Relaxed structures: Al0.1875Ga0.8125N/AlN on Al0.5625Ga0.4375N(0001)

Each layer is strained to the substrate's lattice, and an alloy is one quasirandom cell.

Bulk Al0.1875Ga0.8125N, strained in its (0001) plane (Al0.1875Ga0.8125N), relaxed in r2SCAN+rVV10:
{"group": "Cm", "cell": {"a": 10.867, "b": 6.274, "c": 10.34, "beta": 90.0}, "sites": [["Al", "2a", 0.1674, 0, 0.6265], ["Al", "2a", 0.3332, 0, 0.8744], ["Al", "2a", 0.3335, 0.5, 0.8755], ["Ga", "2a", 0.1667, 0.5, 0.124], ["Ga", "2a", 0.1669, 0, 0.1238], ["Ga", "2a", 0.1672, 0.5, 0.6257], ["Ga", "2a", 0.3329, 0, 0.3758], ["Ga", "2a", 0.3336, 0.5, 0.3747], ["Ga", "4b", 0.0835, 0.2489, 0.3759], ["Ga", "4b", 0.0835, 0.2496, 0.8739], ["Ga", "4b", 0.416, 0.2499, 0.6269], ["Ga", "4b", 0.4164, 0.2497, 0.1227], ["N", "2a", 0.1669, 0.5, 0.4377], ["N", "2a", 0.1669, 0, 0.4433], ["N", "2a", 0.1701, 0.5, 0.9354], ["N", "2a", 0.1704, 0, 0.9359], ["N", "2a", 0.3296, 0, 0.6912], ["N", "2a", 0.3333, 0.5, 0.6932], ["N", "2a", 0.3334, 0, 0.1877], ["N", "2a", 0.3336, 0.5, 0.1867], ["N", "4b", 0.0831, 0.2496, 0.1871], ["N", "4b", 0.0852, 0.2445, 0.6856], ["N", "4b", 0.4131, 0.2496, 0.9332], ["N", "4b", 0.4164, 0.25, 0.4387]]}

Bulk AlN, strained in its (0001) plane (AlN), relaxed in r2SCAN+rVV10:
{"group": "P6_3mc", "cell": {"a": 3.137, "c": 4.938}, "sites": [["Al", "2b", "1/3", "2/3", 0.2451], ["N", "2b", "1/3", "2/3", 0.6299]]}

A superlattice of the two layers (30 Al, 18 Ga and 48 N atoms), relaxed in r2SCAN:
96
Lattice="6.274 0 0 -3.137 5.4334 0 0 0 30.3232" pbc="T T T"
N 3.137 3.582 0.647
N 1.571 0.944 0.674
N 4.703 0.944 0.674
N 0 3.586 0.655
Al 0 1.81 1.27
Al 3.137 1.813 1.281
Ga -1.571 4.526 1.289
Ga 1.571 4.526 1.289
N 0 1.812 3.164
N 3.137 1.852 3.186
N -1.603 4.508 3.246
N 1.603 4.508 3.246
Ga 1.569 0.913 3.839
Ga 4.705 0.913 3.839
Al 3.137 3.614 3.847
Ga 0 3.616 3.853
N 1.568 0.908 5.798
N 4.706 0.908 5.798
N 0 3.619 5.81
N 3.137 3.619 5.75
Ga 3.137 1.816 6.439
Ga -1.575 4.526 6.437
Ga 1.575 4.526 6.437
Ga 0 1.808 6.452
N 0 1.808 8.409
N 3.137 1.811 8.397
N -1.571 4.53 8.403
N 1.571 4.53 8.403
Ga 0 3.622 9.047
Ga 3.137 3.619 9.05
Ga 1.571 0.907 9.06
Ga 4.703 0.907 9.06
N 1.571 0.943 11.033
N 4.703 0.943 11.033
N 0 3.584 11.01
N 3.137 3.58 11.005
Al 0 1.808 11.618
Al 3.137 1.811 11.631
Ga -1.571 4.526 11.634
Ga 1.571 4.526 11.634
N 0 1.81 13.512
N 3.137 1.851 13.535
N -1.604 4.507 13.594
N 1.604 4.507 13.594
Ga 1.569 0.912 14.192
Ga 4.705 0.912 14.192
Ga 0 3.615 14.202
Al 3.137 3.614 14.198
N 3.137 3.618 16.104
N 1.568 0.908 16.157
N 4.706 0.908 16.157
N 0 3.618 16.163
Al 0 1.81 16.731
Al 3.137 1.816 16.719
Al -1.574 4.524 16.713
Al 1.574 4.524 16.713
N 0 1.81 18.62
N 3.137 1.813 18.613
N -1.571 4.527 18.609
N 1.571 4.527 18.609
Al 1.569 0.904 19.195
Al 4.705 0.904 19.195
Al 0 3.623 19.192
Al 3.137 3.623 19.198
N 1.569 0.905 21.087
N 4.705 0.905 21.087
N 0 3.624 21.086
N 3.137 3.623 21.089
Al 0 1.812 21.668
Al 3.137 1.811 21.67
Al -1.568 4.528 21.67
Al 1.568 4.528 21.67
N 0 1.812 23.561
N 3.137 1.812 23.563
N -1.568 4.528 23.563
N 1.568 4.528 23.563
Al 1.568 0.906 24.144
Al 4.706 0.906 24.144
Al 0 3.623 24.146
Al 3.137 3.623 24.146
N 1.568 0.907 26.036
N 4.706 0.907 26.036
N 0 3.623 26.04
N 3.137 3.624 26.039
Al 0 1.811 26.62
Al 3.137 1.811 26.617
Al -1.568 4.531 26.622
Al 1.568 4.531 26.622
N 0 1.81 28.512
N 3.137 1.809 28.508
N -1.568 4.532 28.515
N 1.568 4.532 28.515
Al 1.57 0.91 29.099
Al 4.704 0.91 29.099
Al 0 3.622 29.09
Al 3.137 3.62 29.086

A superlattice of the two layers (28 Al, 20 Ga and 48 N atoms), relaxed in r2SCAN:
96
Lattice="6.274 0 0 -3.137 5.4334 0 0 0 30.3232" pbc="T T T"
N 0 1.812 0.623
N 3.137 1.852 0.642
N -1.603 4.508 0.642
N 1.603 4.508 0.642
Ga 1.569 0.905 1.277
Ga 4.705 0.905 1.277
Ga 0 3.624 1.279
Al 3.137 3.623 1.27
N 1.568 0.906 3.23
N 4.706 0.906 3.23
N 0 3.623 3.234
N 3.137 3.624 3.173
Ga 0 1.81 3.874
Ga 3.137 1.819 3.862
Ga -1.575 4.526 3.866
Ga 1.575 4.526 3.866
N 0 1.809 5.829
N 3.137 1.812 5.818
N -1.571 4.53 5.827
N 1.571 4.53 5.827
Ga 1.571 0.908 6.478
Ga 4.703 0.908 6.478
Ga 0 3.622 6.469
Ga 3.137 3.619 6.471
N 1.571 0.944 8.448
N 4.703 0.944 8.448
N 0 3.584 8.426
N 3.137 3.581 8.422
Al 0 1.808 9.033
Al 3.137 1.811 9.045
Ga -1.571 4.526 9.049
Ga 1.571 4.526 9.049
N 0 1.81 10.925
N 3.137 1.851 10.946
N -1.603 4.507 11.005
N 1.603 4.507 11.005
Ga 1.569 0.911 11.598
Ga 4.705 0.911 11.598
Ga 0 3.615 11.609
Al 3.137 3.614 11.603
N 3.137 3.617 13.502
N 1.569 0.907 13.554
N 4.705 0.907 13.554
N 0 3.618 13.562
Ga 0 1.809 14.207
Ga 3.137 1.817 14.197
Ga -1.576 4.524 14.191
Ga 1.576 4.524 14.191
N 0 1.81 16.167
N 3.137 1.813 16.161
N -1.571 4.527 16.157
N 1.571 4.527 16.157
Al 1.569 0.904 16.729
Al 4.705 0.904 16.729
Al 0 3.623 16.726
Al 3.137 3.622 16.733
N 1.569 0.905 18.619
N 4.705 0.905 18.619
N 0 3.623 18.617
N 3.137 3.622 18.621
Al 0 1.811 19.197
Al 3.137 1.811 19.199
Al -1.568 4.528 19.199
Al 1.568 4.528 19.199
N 0 1.812 21.086
N 3.137 1.811 21.088
N -1.568 4.528 21.087
N 1.568 4.528 21.087
Al 1.568 0.906 21.666
Al 4.706 0.906 21.666
Al 0 3.622 21.666
Al 3.137 3.623 21.666
N 1.568 0.906 23.555
N 4.706 0.906 23.555
N 0 3.622 23.555
N 3.137 3.623 23.554
Al 0 1.812 24.136
Al 3.137 1.812 24.134
Al -1.568 4.528 24.133
Al 1.568 4.528 24.133
N 0 1.812 26.026
N 3.137 1.811 26.022
N -1.568 4.529 26.022
N 1.568 4.529 26.022
Al 1.57 0.905 26.604
Al 4.704 0.905 26.604
Al 0 3.625 26.604
Al 3.137 3.623 26.599
N 1.571 0.905 28.494
N 4.703 0.905 28.494
N 0 3.626 28.494
N 3.137 3.623 28.486
Al 0 1.812 29.063
Al 3.137 1.815 29.073
Al -1.571 4.527 29.073
Al 1.571 4.527 29.073
